Relaxed structures from a DFT study of O on C's site in SiC (P63mc)

They can include metastable forms and reference structures, such as a clean host or a free molecule. Learned potentials proposed many of the starting structures, and made any amorphous part.

A periodic cell (C91OSi92, charge +2), relaxed in r2SCAN:
184
Lattice="1.5389 7.9964 10.0772 10.7724 7.9964 0 -9.2335 10.6619 0" pbc="T T T"
Si -3.079 5.336 0
Si 6.155 5.333 -0.001
Si -4.617 7.997 0
Si -1.541 7.999 0
Si 4.617 7.996 0
Si -3.079 10.662 0.001
Si 0 10.663 0.001
Si 3.079 10.661 0.001
Si 6.155 10.663 0
Si -4.616 13.326 -0.001
Si -1.54 13.328 0.002
Si 1.537 13.327 0.002
Si 4.617 13.327 0.001
Si -0.003 15.994 0.001
Si 3.078 15.993 0
C 1.534 2.663 1.912
C -0.001 5.332 1.888
C 3.073 5.329 1.889
C -4.616 7.997 1.888
C -1.537 7.998 1.888
C 1.537 7.997 1.887
C 4.615 7.997 1.889
C 7.692 7.997 1.889
C -6.155 10.661 1.889
C -3.077 10.664 1.889
C 0.001 10.664 1.887
C 3.079 10.664 1.889
C 6.158 10.662 1.891
C 9.237 10.66 1.913
C -4.62 13.327 1.889
C -1.539 13.33 1.889
C 1.539 13.33 1.888
C 4.616 13.33 1.889
C 7.697 13.326 1.89
C -3.081 15.993 1.889
C 0 15.998 1.89
C 3.077 15.996 1.889
C 1.539 18.664 1.913
Si 10.772 9.775 2.402
Si -1.538 4.455 2.512
Si 1.536 4.455 2.512
Si -3.076 7.111 2.517
Si 0 7.113 2.518
Si 3.075 7.11 2.516
Si 6.15 7.107 2.518
Si -4.612 9.772 2.519
Si -1.538 9.775 2.519
Si 1.54 9.775 2.519
Si 4.615 9.773 2.519
Si 7.684 9.767 2.513
Si -6.146 12.431 2.512
Si -3.077 12.439 2.518
Si 0 12.44 2.521
Si 3.078 12.44 2.521
Si 6.154 12.441 2.519
Si -4.618 15.105 2.517
Si -1.541 15.106 2.519
Si 1.538 15.105 2.52
Si 4.619 15.106 2.519
Si -0.013 17.768 2.514
Si 3.089 17.766 2.513
C 1.521 4.43 4.41
C 0 7.106 4.414
C 3.072 7.105 4.412
C -4.615 9.775 4.415
C -1.537 9.775 4.414
C 1.541 9.774 4.414
C 4.62 9.771 4.415
C 7.712 9.767 4.411
C -6.176 12.431 4.41
C -3.082 12.441 4.414
C -0.002 12.441 4.416
C 3.077 12.441 4.416
C 6.157 12.44 4.415
C 9.25 12.428 4.41
C -4.621 15.104 4.414
C -1.541 15.111 4.414
C 1.538 15.108 4.416
C 4.617 15.11 4.415
C 7.701 15.103 4.412
C -3.079 17.772 4.414
C 0.001 17.792 4.412
C 3.076 17.791 4.411
O 1.54 20.443 4.409
Si -1.537 8.001 5.04
Si 1.537 8 5.04
Si 4.613 7.995 5.041
Si -3.074 10.663 5.04
Si 0.002 10.663 5.04
Si 3.077 10.665 5.039
Si 6.142 10.669 5.043
Si -4.607 13.334 5.043
Si -1.538 13.33 5.041
Si 1.538 13.326 5.041
Si 4.613 13.33 5.041
Si 7.684 13.336 5.042
Si -6.148 16 5.043
Si -3.08 15.995 5.041
Si -0.002 15.982 5.043
Si 3.079 15.98 5.043
Si 6.159 15.992 5.04
Si -0.001 5.345 5.051
Si 9.134 10.721 5.075
Si 1.539 18.54 5.078
Si -1.553 18.653 5.051
Si 4.63 18.652 5.051
Si 3.172 21.38 5.074
C 1.538 8 6.929
C -3.075 10.665 6.928
C 0.002 10.665 6.93
C 3.08 10.663 6.929
C 6.157 10.661 6.927
C -4.62 13.326 6.926
C -1.541 13.329 6.929
C 1.538 13.328 6.929
C 4.618 13.329 6.928
C 7.699 13.328 6.926
C 10.773 13.331 6.931
C -6.161 15.993 6.928
C -3.082 15.994 6.927
C -0.003 15.997 6.926
C 3.079 15.996 6.926
C 6.16 15.993 6.927
C 9.236 15.997 6.928
C -4.621 18.659 6.928
C -1.543 18.659 6.929
C 1.538 18.677 6.913
C 4.619 18.657 6.929
C 0.014 21.316 6.913
C 3.061 21.315 6.913
Si 0 8.889 7.559
Si 3.076 8.888 7.559
Si -1.536 11.552 7.56
Si 1.541 11.552 7.558
Si 4.614 11.553 7.559
Si 7.683 11.558 7.56
Si -3.078 14.217 7.56
Si -0.001 14.214 7.558
Si 3.078 14.214 7.558
Si 6.156 14.218 7.559
Si 9.232 14.225 7.562
Si -7.695 16.891 7.563
Si -4.618 16.883 7.56
Si -1.545 16.879 7.562
Si 1.539 16.869 7.561
Si 4.623 16.877 7.562
Si 7.696 16.885 7.56
Si -3.086 19.546 7.561
Si -0.012 19.542 7.563
Si 3.09 19.541 7.563
Si 6.162 19.545 7.563
Si 1.538 22.226 7.563
Si 4.626 22.218 7.561
C 1.539 16.886 9.447
C 0 19.549 9.447
C 3.077 19.548 9.447
C -1.536 22.211 9.448
C 1.538 22.213 9.448
C 4.611 22.211 9.449
C 3.078 8.887 9.458
C -1.536 11.552 9.461
C 1.54 11.552 9.458
C 4.616 11.55 9.458
C -3.08 14.216 9.453
C -0.001 14.219 9.452
C 3.078 14.217 9.451
C 6.156 14.215 9.452
C 9.234 14.218 9.454
C -4.619 16.881 9.453
C -1.54 16.883 9.453
C 4.617 16.881 9.453
C 7.694 16.884 9.454
C 10.773 16.884 9.459
C -3.079 19.548 9.453
C 6.155 19.548 9.454
C 3.076 24.882 9.461
Si 1.539 8 10.066
Si 0.001 10.665 10.066
Si 3.079 10.663 10.065
Si 1.538 13.334 10.072
Si 4.617 13.331 10.076
Si 3.079 15.994 10.076
Si 9.229 15.994 10.073
Si -4.614 18.656 10.073

A periodic cell (C91OSi92), relaxed in r2SCAN:
184
Lattice="1.5389 7.9964 10.0772 10.7724 7.9964 0 -9.2335 10.6619 0" pbc="T T T"
Si -1.528 2.659 0.018
Si -3.077 5.332 0.006
Si -0.006 5.336 0.002
Si 3.073 5.336 0.003
Si 6.146 5.339 0.015
Si -4.62 7.996 -0.001
Si 1.535 8.004 -0.001
Si 4.613 8.002 0.007
Si 7.69 7.997 0.004
Si -3.08 10.664 0.001
Si -0.004 10.667 0
Si 3.075 10.665 0.002
Si 6.158 10.661 0.011
Si -4.625 13.333 0.011
Si -1.548 13.334 0.001
Si 1.534 13.329 0
C 1.561 2.67 1.865
C -0.006 5.332 1.89
C 3.075 5.332 1.892
C -4.617 7.995 1.887
C -1.54 7.999 1.888
C 1.535 7.999 1.889
C 4.615 8 1.895
C 7.695 8.001 1.893
C 9.276 10.639 1.943
C -6.154 10.659 1.889
C -3.078 10.664 1.89
C -0.001 10.663 1.889
C 3.079 10.664 1.89
C 6.167 10.66 1.898
C -4.615 13.327 1.897
C -1.539 13.33 1.892
C 1.539 13.325 1.889
C 4.619 13.322 1.886
C 7.699 13.322 1.893
C -3.08 16.002 1.901
C 0 15.99 1.889
C 3.083 15.978 1.881
C 1.547 18.621 1.854
Si 10.846 9.718 2.413
Si -1.537 4.443 2.547
Si 1.532 4.445 2.505
Si -3.079 7.107 2.525
Si -0.003 7.111 2.523
Si 3.075 7.111 2.522
Si 6.155 7.114 2.528
Si -4.613 9.771 2.521
Si -1.539 9.775 2.521
Si 1.538 9.776 2.521
Si 4.619 9.777 2.528
Si -6.142 12.435 2.526
Si -3.074 12.441 2.524
Si -0.001 12.44 2.52
Si 3.079 12.439 2.522
Si 6.159 12.437 2.527
Si -4.617 15.105 2.524
Si -1.542 15.106 2.522
Si 1.54 15.1 2.518
Si 4.622 15.095 2.519
Si 3.093 17.745 2.513
Si -0.003 17.766 2.501
Si 7.705 9.773 2.551
O 2.072 20.075 4.076
C 1.509 4.419 4.395
C -0.003 7.11 4.417
C 3.07 7.102 4.415
C -4.609 9.779 4.415
C -1.539 9.776 4.416
C 1.533 9.775 4.415
C 4.604 9.774 4.421
C 7.678 9.789 4.434
C -6.138 12.445 4.425
C -3.07 12.444 4.418
C -0.001 12.441 4.416
C 3.071 12.441 4.417
C 6.147 12.441 4.42
C 9.194 12.497 4.427
C -4.62 15.107 4.417
C -1.536 15.117 4.417
C 1.538 15.104 4.414
C 4.624 15.093 4.415
C 7.683 15.124 4.418
C 3.108 17.718 4.413
C -3.072 17.778 4.42
C 0.015 17.803 4.394
Si -0.022 5.33 5.038
Si -1.544 7.999 5.041
Si 1.533 7.997 5.038
Si 4.614 7.998 5.04
Si -3.072 10.667 5.043
Si -0.004 10.664 5.04
Si 3.07 10.663 5.04
Si 6.152 10.667 5.049
Si -4.607 13.33 5.043
Si -1.535 13.334 5.041
Si 1.534 13.328 5.041
Si 4.614 13.323 5.042
Si 7.673 13.346 5.05
Si -6.168 15.981 5.033
Si -3.08 16.001 5.041
Si 0.006 16.005 5.035
Si 3.091 15.965 5.043
Si 6.153 16.001 5.042
Si 1.58 18.599 5.009
Si -1.535 18.683 5.042
Si 4.63 18.655 5.039
Si 3.07 21.318 5.023
Si 9.195 10.737 5.15
C 1.533 7.996 6.927
C -3.076 10.666 6.933
C -0.004 10.663 6.93
C 3.067 10.666 6.93
C 6.138 10.668 6.938
C -4.62 13.329 6.93
C -1.541 13.331 6.931
C 1.534 13.333 6.93
C 4.608 13.334 6.932
C 7.676 13.342 6.941
C 10.764 13.324 6.926
C -6.165 15.986 6.919
C -3.081 15.995 6.928
C -0.001 16.005 6.922
C 3.076 15.997 6.93
C 6.15 16.002 6.931
C 9.23 15.995 6.931
C -4.62 18.658 6.927
C -1.537 18.665 6.928
C 1.541 18.693 6.884
C 4.616 18.662 6.928
C 3.05 21.308 6.902
C -0.063 21.361 7.027
Si -7.703 16.876 7.549
Si 1.537 16.897 7.543
Si 4.604 22.205 7.543
Si -0.005 8.886 7.559
Si 3.075 8.885 7.552
Si -1.537 11.553 7.567
Si 1.531 11.555 7.56
Si 4.607 11.555 7.558
Si 7.656 11.572 7.595
Si -3.08 14.218 7.562
Si -0.004 14.223 7.558
Si 3.072 14.22 7.564
Si 6.145 14.228 7.567
Si 9.223 14.216 7.561
Si -4.623 16.88 7.554
Si -1.543 16.889 7.558
Si 4.615 16.887 7.561
Si 7.692 16.885 7.563
Si 3.078 19.55 7.556
Si 6.157 19.548 7.562
Si -3.081 19.553 7.561
Si -0.009 19.573 7.56
Si 1.512 22.208 7.563
C 3.077 8.884 9.445
C -4.621 16.88 9.45
C 1.536 16.892 9.442
C 3.074 19.55 9.448
C 4.611 22.207 9.441
C 3.076 24.867 9.44
C -1.531 11.547 9.47
C 1.537 11.553 9.458
C 4.614 11.558 9.45
C -3.079 14.214 9.456
C -0.003 14.222 9.453
C 3.072 14.221 9.457
C 6.148 14.225 9.462
C 9.229 14.217 9.459
C -1.543 16.884 9.453
C 4.614 16.886 9.455
C 7.692 16.883 9.458
C 10.772 16.88 9.457
C -0.002 19.548 9.456
C 6.157 19.545 9.456
C -3.08 19.55 9.457
C -1.562 22.228 9.488
C 1.536 22.214 9.458
Si 1.54 7.98 10.049
Si 3.084 10.667 10.056
Si -0.002 15.999 10.075
Si -4.618 18.658 10.075
Si 6.152 21.322 10.076
Si 1.535 23.987 10.076
Si 4.615 23.982 10.069

A periodic cell (C91OSi92, charge +1, atomic moments summing to 0.4 μB), relaxed in r2SCAN:
184
Lattice="1.5389 7.9964 10.0772 10.7724 7.9964 0 -9.2335 10.6619 0" pbc="T T T"
Si -1.529 2.66 0.016
Si -3.076 5.333 0.004
Si -0.002 5.336 0.001
Si 3.076 5.335 0.003
Si 6.15 5.337 0.01
Si 1.538 8.001 -0.001
Si 4.615 7.999 0.005
Si 7.691 7.996 0.001
Si -3.077 10.663 0.001
Si 0 10.665 -0.001
Si 3.078 10.663 0.001
Si 6.157 10.662 0.006
Si -4.62 13.329 0.006
Si -1.543 13.331 0.001
Si -0.001 15.991 0
C 1.554 2.661 1.893
C -0.002 5.329 1.891
C 3.076 5.329 1.892
C -4.614 7.995 1.887
C -1.537 7.997 1.889
C 1.536 7.997 1.888
C 4.615 7.998 1.894
C 7.695 7.998 1.892
C 9.264 10.643 1.947
C -6.149 10.657 1.887
C -3.074 10.663 1.89
C 0.002 10.664 1.886
C 3.078 10.664 1.889
C 6.161 10.661 1.894
C -4.611 13.327 1.892
C -1.534 13.331 1.89
C 1.541 13.328 1.887
C 4.618 13.325 1.886
C 7.699 13.323 1.893
C -3.078 15.998 1.897
C 0.003 15.995 1.889
C 3.083 15.985 1.883
C 1.55 18.644 1.891
Si 10.824 9.743 2.447
Si -1.537 4.447 2.53
Si 1.537 4.445 2.509
Si -3.076 7.108 2.521
Si 0 7.109 2.521
Si 3.075 7.109 2.52
Si 6.153 7.111 2.525
Si -4.608 9.77 2.519
Si -1.535 9.774 2.52
Si 1.539 9.774 2.52
Si 4.614 9.775 2.525
Si 7.69 9.769 2.531
Si -6.133 12.43 2.514
Si -3.069 12.44 2.521
Si 0.003 12.439 2.52
Si 3.079 12.439 2.521
Si 6.155 12.439 2.523
Si -4.615 15.105 2.521
Si -1.539 15.107 2.521
Si 1.542 15.103 2.518
Si 4.623 15.099 2.519
Si -0.003 17.769 2.509
Si 3.098 17.752 2.512
O 1.878 20.24 4.252
C 1.513 4.407 4.403
C -0.001 7.102 4.416
C 3.069 7.098 4.415
C -4.605 9.775 4.415
C -1.535 9.774 4.415
C 1.533 9.771 4.415
C 4.595 9.771 4.419
C 7.646 9.769 4.419
C -6.124 12.429 4.411
C -3.063 12.442 4.415
C 0.003 12.44 4.416
C 3.073 12.441 4.417
C 6.147 12.442 4.418
C 9.214 12.48 4.419
C -4.618 15.103 4.416
C -1.534 15.117 4.416
C 1.54 15.109 4.415
C 4.622 15.101 4.414
C 7.69 15.118 4.416
C -3.077 17.773 4.419
C 0.016 17.811 4.404
C 3.103 17.75 4.41
Si -0.009 5.331 5.047
Si -1.539 7.998 5.042
Si 1.534 7.995 5.04
Si 4.61 7.995 5.042
Si -3.067 10.664 5.042
Si 0 10.663 5.041
Si 3.065 10.663 5.041
Si 6.122 10.67 5.05
Si -4.592 13.329 5.042
Si -1.528 13.333 5.042
Si 1.538 13.329 5.042
Si 4.611 13.328 5.042
Si -6.159 15.984 5.038
Si -3.078 15.997 5.041
Si 0.006 16.001 5.039
Si 3.088 15.975 5.041
Si 6.157 15.998 5.042
Si 1.581 18.584 5.032
Si 4.64 18.648 5.043
Si -1.546 18.665 5.048
Si 3.165 21.325 5.032
Si 7.67 13.35 5.05
Si 9.001 10.794 5.154
C 1.536 7.996 6.929
C -3.071 10.665 6.932
C 0 10.663 6.932
C 3.07 10.664 6.931
C 6.141 10.665 6.937
C -4.617 13.326 6.927
C -1.538 13.33 6.932
C 1.537 13.33 6.931
C 4.612 13.332 6.932
C 7.685 13.338 6.938
C 10.769 13.326 6.929
C -6.163 15.988 6.922
C -3.08 15.994 6.928
C 0 16.003 6.924
C 3.078 15.998 6.927
C 6.156 15.998 6.93
C 9.234 15.995 6.931
C -4.621 18.657 6.929
C -1.54 18.663 6.929
C 1.541 18.689 6.891
C 4.622 18.659 6.927
C 3.054 21.308 6.891
C -0.031 21.342 6.986
Si 1.539 16.887 7.548
Si 4.614 22.209 7.547
Si -0.001 8.887 7.563
Si 3.075 8.886 7.557
Si -1.533 11.552 7.568
Si 1.535 11.553 7.564
Si 4.606 11.555 7.563
Si 7.663 11.569 7.585
Si -3.077 14.217 7.561
Si 0 14.22 7.559
Si 3.074 14.219 7.562
Si 6.148 14.224 7.566
Si 9.228 14.22 7.564
Si -7.698 16.882 7.558
Si -4.62 16.88 7.556
Si -1.543 16.884 7.56
Si 4.62 16.882 7.562
Si 7.696 16.884 7.563
Si -3.085 19.549 7.562
Si 3.085 19.544 7.555
Si 6.163 19.546 7.562
Si -0.008 19.555 7.56
Si 1.528 22.216 7.558
C -4.618 16.878 9.45
C 1.539 16.89 9.443
C 0.001 19.549 9.45
C 3.077 19.549 9.444
C 1.539 22.212 9.449
C 4.611 22.207 9.44
C 3.08 8.884 9.454
C -1.529 11.547 9.471
C 1.539 11.55 9.463
C 4.614 11.554 9.458
C -3.078 14.214 9.454
C 0 14.22 9.454
C 3.076 14.219 9.456
C 6.152 14.221 9.46
C 9.232 14.216 9.458
C -1.54 16.883 9.453
C 4.616 16.884 9.454
C 7.694 16.883 9.457
C 10.775 16.881 9.463
C -3.077 19.549 9.455
C 6.158 19.546 9.454
C -1.551 22.222 9.474
C 3.077 24.875 9.452
Si 1.543 7.991 10.065
Si 3.083 10.662 10.067
Si -3.077 15.992 10.076
Si 0 15.997 10.076
Si -4.613 18.655 10.073
Si 3.076 21.323 10.076
Si 6.155 21.322 10.075
Si 4.617 23.984 10.071

A periodic cell (C47OSi48), relaxed in r2SCAN:
96
Lattice="0 0 10.0772 9.2335 5.3309 0 0 10.6619 0" pbc="T T T"
Si 0.003 0.035 0.035
Si 6.153 5.345 0.015
Si 1.535 8.01 0.018
Si 4.612 8.011 0.014
Si 7.713 8.007 0.035
Si 6.152 10.677 0.017
Si 7.69 13.34 0.016
C 1.639 2.74 1.776
C 0.019 0.068 1.944
C 4.646 2.691 1.866
C 3.1 5.369 1.865
C 6.165 5.353 1.904
C 1.541 8.022 1.905
C 4.63 8.016 1.897
C 7.749 8.004 1.944
C 3.077 10.677 1.884
C 6.164 10.675 1.905
C 9.232 10.678 1.884
C 7.704 13.354 1.898
Si 3.114 1.804 2.474
Si 1.566 4.485 2.474
Si 4.621 4.462 2.512
Si 7.705 4.471 2.54
Si -0.001 7.122 2.522
Si 3.082 7.136 2.519
Si 6.171 7.128 2.539
Si 1.529 9.806 2.54
Si 4.614 9.79 2.522
Si 7.704 9.774 2.539
Si 6.167 12.453 2.519
Si 0.182 1.899 2.563
C 4.591 4.444 4.407
C 1.542 4.494 4.367
C 3.034 7.138 4.414
C 6.058 7.105 4.431
C 7.695 9.711 4.442
C 1.471 9.828 4.443
C 4.585 9.778 4.418
C 3.11 12.441 4.366
C 6.146 12.409 4.414
C 9.207 12.434 4.418
C 7.628 15.046 4.431
Si 1.53 2.676 4.814
O 8.671 6.799 4.826
Si 4.613 2.663 5.025
Si 6.112 5.322 5.049
Si 3.06 5.354 5.025
Si 4.553 8.012 5.05
Si 3.053 10.688 5.037
Si 9.229 10.652 5.036
Si 1.498 8.01 5.051
Si 7.519 7.965 5.149
Si 6.134 10.644 5.05
Si 7.662 13.288 5.051
Si 9.105 15.88 5.149
C 1.479 2.648 6.804
C 4.603 2.665 6.907
C 3.058 5.343 6.907
C 6.135 5.335 6.936
C 1.513 8.002 6.939
C 4.586 8.008 6.941
C 3.057 10.671 6.922
C 6.135 10.66 6.938
C 9.218 10.665 6.921
C 7.675 13.319 6.941
C 7.633 8.007 6.99
C 9.196 15.958 6.99
Si 1.511 0.893 7.53
Si 3.047 3.552 7.486
Si 9.21 8.884 7.532
Si 6.137 3.556 7.561
Si 1.523 6.223 7.555
Si 4.597 6.227 7.561
Si 7.665 6.219 7.601
Si 3.053 8.895 7.567
Si 6.117 8.899 7.607
Si 7.678 11.547 7.566
Si 4.598 11.557 7.554
Si 9.213 14.199 7.607
C 1.536 0.91 9.432
C 0.004 3.566 9.433
C 3.088 3.576 9.383
C 6.159 3.571 9.453
C 1.534 6.236 9.452
C 4.62 6.238 9.453
C 7.691 6.234 9.486
C 3.071 8.897 9.46
C 6.154 8.898 9.493
C 4.614 11.561 9.451
C 7.688 11.563 9.459
C 9.229 14.232 9.493
Si 1.565 2.696 10.017
Si 4.617 2.684 10.052
Si 3.08 5.346 10.052
Si 3.068 10.677 10.071
Si 9.228 10.672 10.071

A periodic cell (C47OSi48, charge +2), relaxed in HSE06:
96
Lattice="0 0 10.0772 9.2335 5.3309 0 0 10.6619 0" pbc="T T T"
C 0 0.003 1.91
C 1.537 2.664 1.907
C 4.614 2.664 1.885
C 0 5.334 1.886
C 3.076 5.328 1.885
C 6.153 5.328 1.886
C 1.539 7.999 1.886
C 4.619 7.995 1.886
C 7.697 7.995 1.91
C 3.081 10.66 1.886
C 6.158 10.66 1.886
C 7.695 13.33 1.886
Si 0.001 1.777 2.405
Si 4.612 4.439 2.513
Si 7.681 4.437 2.507
Si 1.536 4.455 2.508
Si 3.077 7.106 2.508
Si 6.144 7.098 2.507
Si 1.55 9.767 2.507
Si 4.62 9.77 2.513
Si 7.695 9.786 2.507
Si 3.087 12.43 2.508
Si 6.154 12.438 2.508
Si 9.232 12.442 2.512
O 0.005 1.786 4.401
C 3.061 1.767 4.406
C 1.523 4.433 4.406
C 4.616 4.441 4.41
C 7.694 4.461 4.405
C 0 7.109 4.41
C 3.079 7.107 4.407
C 6.174 7.097 4.405
C 1.54 9.791 4.406
C 4.618 9.772 4.41
C 7.711 9.764 4.406
C 6.155 12.439 4.407
Si 4.623 2.67 5.044
Si 0.001 5.342 5.05
Si 3.086 5.332 5.044
Si 1.54 7.987 5.043
Si 4.612 8 5.044
Si 3.09 10.656 5.05
Si 6.151 10.665 5.043
Si 7.696 13.319 5.044
Si 1.631 2.719 5.07
Si 6.146 5.324 5.051
Si 7.601 8.052 5.072
Si 0.001 10.543 5.075
C 0.002 0.018 6.915
C 1.522 2.655 6.914
C 0.001 5.335 6.927
C 3.075 5.329 6.926
C 6.154 5.328 6.928
C 1.541 8 6.925
C 4.621 7.992 6.925
C 7.713 7.987 6.913
C 3.083 10.659 6.927
C 6.161 10.66 6.925
C 4.615 13.324 6.925
C 7.694 13.331 6.926
Si 0.002 3.568 7.561
Si 3.086 3.557 7.559
Si 1.542 6.223 7.562
Si 4.615 6.217 7.562
Si 7.684 6.212 7.561
Si 0.002 8.875 7.56
Si 3.083 8.882 7.562
Si 6.15 8.889 7.559
Si 1.554 11.543 7.561
Si 4.622 11.549 7.562
Si 7.697 11.554 7.562
Si 6.154 14.213 7.562
C 0.002 3.555 9.451
C 3.074 3.551 9.453
C 6.155 3.554 9.452
C 1.54 6.223 9.452
C 4.617 6.217 9.452
C 7.697 6.22 9.451
C 0.002 8.893 9.454
C 3.084 8.884 9.452
C 6.165 8.881 9.453
C 4.622 11.548 9.452
C 1.542 11.55 9.451
C 7.698 11.554 9.452
Si 0.001 0.004 10.066
Si 1.537 2.664 10.065
Si 0.001 5.338 10.072
Si 3.076 5.333 10.072
Si 6.151 5.327 10.072
Si 1.544 7.998 10.073
Si 4.618 7.992 10.073
Si 7.699 7.995 10.066
Si 3.085 10.658 10.072
Si 6.161 10.664 10.073
Si 4.618 13.323 10.072
Si 7.692 13.329 10.073

A periodic cell (C47OSi48, charge +1, net moment 1 μB), relaxed in HSE06:
96
Lattice="0 0 10.0772 9.2335 5.3309 0 0 10.6619 0" pbc="T T T"
Si 4.616 7.993 0.008
Si 7.705 7.99 0.004
Si 6.158 10.665 0.008
C 1.557 2.656 1.888
C 0.005 5.324 1.885
C 3.083 5.322 1.886
C 6.162 5.329 1.885
C 1.544 7.985 1.882
C 4.626 7.988 1.895
C 7.731 7.975 1.936
C 0.015 10.648 1.888
C 3.087 10.655 1.885
C 6.166 10.657 1.894
C 4.627 13.327 1.882
C 7.704 13.326 1.886
Si 0.051 1.745 2.452
Si 1.542 4.44 2.506
Si 4.623 4.439 2.517
Si 0.005 7.102 2.516
Si 3.082 7.099 2.517
Si 6.159 7.098 2.524
Si 1.56 9.752 2.51
Si 4.625 9.767 2.518
Si 7.702 9.775 2.523
Si 3.104 12.428 2.51
Si 6.163 12.438 2.517
Si 7.695 15.099 2.505
O 0.313 1.591 4.265
C 1.522 4.404 4.401
C 4.623 4.445 4.412
C 7.717 4.474 4.401
C 0.002 7.101 4.413
C 3.066 7.093 4.412
C 6.123 7.095 4.413
C 1.563 9.749 4.407
C 4.621 9.77 4.414
C 7.686 9.816 4.411
C 3.107 12.429 4.408
C 6.16 12.46 4.412
Si 1.62 2.663 5.031
Si 4.635 2.675 5.04
Si 0 5.328 5.043
Si 3.082 5.32 5.038
Si 6.16 5.333 5.044
Si 1.542 7.974 5.04
Si 4.598 7.994 5.049
Si 0.044 10.588 5.03
Si 3.096 10.651 5.041
Si 6.146 10.682 5.048
Si 7.705 13.33 5.038
Si 7.446 8.147 5.158
C 0.006 0.021 6.891
C 1.523 2.647 6.891
C 4.618 2.666 6.925
C 0.002 5.325 6.925
C 3.078 5.327 6.923
C 6.16 5.33 6.926
C 1.539 7.993 6.925
C 4.611 7.995 6.936
C 3.08 10.659 6.925
C 6.152 10.668 6.935
C 7.697 13.328 6.922
C 7.676 8.005 6.981
Si 3.081 3.553 7.546
Si 0.002 8.882 7.546
Si 1.541 6.215 7.558
Si 4.619 6.219 7.559
Si 7.694 6.221 7.558
Si 3.077 8.882 7.562
Si 6.139 8.895 7.585
Si 9.232 8.883 7.558
Si 1.547 11.545 7.554
Si 7.696 11.549 7.559
Si 4.618 11.553 7.562
Si 6.16 14.215 7.558
C 3.081 3.551 9.443
C 1.544 6.216 9.45
C 0.005 8.885 9.443
C 1.543 11.548 9.446
C 0.01 3.549 9.454
C 4.622 6.218 9.453
C 7.704 6.214 9.453
C 3.082 8.883 9.454
C 6.157 8.886 9.485
C 4.62 11.549 9.453
C 7.699 11.547 9.453
C 6.162 14.214 9.45
Si 1.549 2.662 10.062
Si 0.005 5.331 10.072
Si 3.083 5.33 10.071
Si 6.158 5.327 10.072
Si 1.545 7.992 10.07
Si 0.007 10.654 10.062
Si 3.085 10.657 10.072
Si 4.623 13.324 10.07
Si 7.698 13.323 10.072

A periodic cell (C47OSi48), relaxed in HSE06:
96
Lattice="0 0 10.0772 9.2335 5.3309 0 0 10.6619 0" pbc="T T T"
Si 6.154 5.332 0
Si 4.612 7.997 0.02
Si 7.7 7.993 0.014
Si 3.078 10.662 0.001
Si 6.151 10.667 0.017
Si 9.231 10.663 0
C 1.563 2.666 1.867
C 3.081 5.323 1.886
C 6.158 5.333 1.891
C 1.546 7.982 1.881
C 4.626 7.99 1.906
C 7.736 7.973 1.945
C 0.01 10.625 1.858
C 3.082 10.659 1.892
C 6.161 10.659 1.901
C 9.232 10.658 1.889
C 4.625 13.327 1.885
C 7.701 13.323 1.885
Si 0.07 1.722 2.424
Si 1.537 4.442 2.504
Si 4.62 4.44 2.521
Si 0.004 7.103 2.521
Si 3.084 7.098 2.525
Si 1.555 9.749 2.514
Si 4.623 9.769 2.529
Si 7.698 9.774 2.548
Si 3.096 12.435 2.524
Si 6.159 12.438 2.525
Si 7.692 15.098 2.501
Si 6.166 7.103 2.552
O 0.539 1.409 4.083
C 1.515 4.413 4.395
C 4.623 4.449 4.414
C 7.714 4.476 4.395
C 0.003 7.108 4.415
C 3.077 7.091 4.419
C 6.148 7.12 4.438
C 1.573 9.719 4.413
C 4.62 9.773 4.421
C 7.659 9.838 4.427
C 3.099 12.447 4.423
C 6.154 12.468 4.417
Si 1.528 2.651 5.019
Si 4.625 2.679 5.041
Si 3.077 5.315 5.032
Si 6.162 5.354 5.04
Si 1.553 7.965 5.042
Si 4.622 7.995 5.049
Si 0.05 10.6 5.004
Si 3.092 10.656 5.038
Si 6.144 10.683 5.05
Si 9.216 10.657 5.037
Si 7.703 13.338 5.033
Si 7.676 8.074 5.139
C 0.002 0.031 6.883
C 1.513 2.648 6.899
C 4.613 2.672 6.928
C 3.07 5.328 6.921
C 6.157 5.335 6.928
C 1.536 7.993 6.928
C 4.605 8 6.941
C 3.077 10.661 6.928
C 6.143 10.674 6.942
C 9.228 10.657 6.927
C 7.692 13.334 6.92
C 7.636 8.03 7.024
Si 3.069 3.551 7.538
Si 9.232 14.222 7.533
Si 6.154 3.56 7.557
Si 1.532 6.214 7.558
Si 4.614 6.222 7.558
Si 7.686 6.244 7.558
Si 3.073 8.884 7.562
Si 6.129 8.9 7.599
Si 9.21 8.878 7.561
Si 1.543 11.549 7.551
Si 4.612 11.559 7.564
Si 7.689 11.551 7.558
C 1.537 0.888 9.443
C 3.078 3.555 9.436
C 0.001 8.881 9.429
C 0.004 3.555 9.461
C 6.157 3.556 9.453
C 1.539 6.216 9.451
C 4.617 6.222 9.456
C 7.698 6.216 9.457
C 3.077 8.886 9.458
C 6.144 8.893 9.502
C 7.693 11.549 9.454
C 4.613 11.554 9.459
Si 1.546 2.669 10.057
Si 4.616 2.667 10.073
Si 3.078 5.331 10.072
Si 1.54 7.992 10.069
Si 0.001 10.648 10.052
Si 7.695 13.326 10.07
